Relaxed structures: I4/mcm CuAl2(101) on P-6m2 WC(10-11)

2 cells of CuAl2(101) on 4 of WC(10-11), with [010] along [1-210]; the film is strained by −1.2% and −3.0% in the plane and +2.6% along its normal. The learned potential PET-MAD placed the film on the substrate, for up to three pairs of terminations. DFT then relaxed up to 6 Å on each side of the interface, with the rest of the substrate held and the rest of the film rigid, and the same atoms of each slab alone.

The strained slab of I4/mcm CuAl2(101) alone (28 Al and 14 Cu atoms), relaxed in r2SCAN+rVV10:
42
Lattice="-5.8098 0 0 0 -7.5774 0 0 0 25.6" pbc="T T F"
Al -4.729 -6.184 6.803
Al -1.824 -2.396 6.803
Cu -0.035 -4.01 7.043
Cu -2.94 -0.221 7.043
Al -1.968 -5.527 7.358
Al -4.873 -1.738 7.358
Al -3.868 -4.063 8.639
Al -0.963 -0.274 8.639
Cu -0.059 -5.548 9.016
Cu -2.964 -1.759 9.016
Al -3.885 -7.051 9.314
Al -0.981 -3.263 9.314
Al -2.058 -5.54 10.546
Al -4.962 -1.752 10.546
Cu -0.053 -7.019 10.911
Cu -2.958 -3.23 10.911
Al -4.966 -4.691 11.197
Al -2.061 -0.903 11.197
Al -3.895 -6.999 12.489
Al -0.99 -3.21 12.489
Cu -2.993 -4.685 12.801
Cu -0.088 -0.896 12.801
Al -0.992 -6.161 13.113
Al -3.897 -2.372 13.113
Al -4.958 -4.691 14.407
Al -2.053 -0.902 14.407
Cu -2.969 -6.169 14.7
Cu -0.064 -2.381 14.7
Al -2.062 -3.85 15.039
Al -4.967 -0.061 15.039
Al -1.02 -6.147 16.294
Al -3.924 -2.358 16.294
Cu -0.066 -3.889 16.609
Cu -2.971 -0.1 16.609
Al -3.887 -5.391 16.971
Al -0.982 -1.602 16.971
Al -1.942 -3.944 18.293
Al -4.847 -0.155 18.293
Cu -0.045 -5.474 18.6
Cu -2.95 -1.685 18.6
Al -1.765 -7.14 18.774
Al -4.67 -3.351 18.774
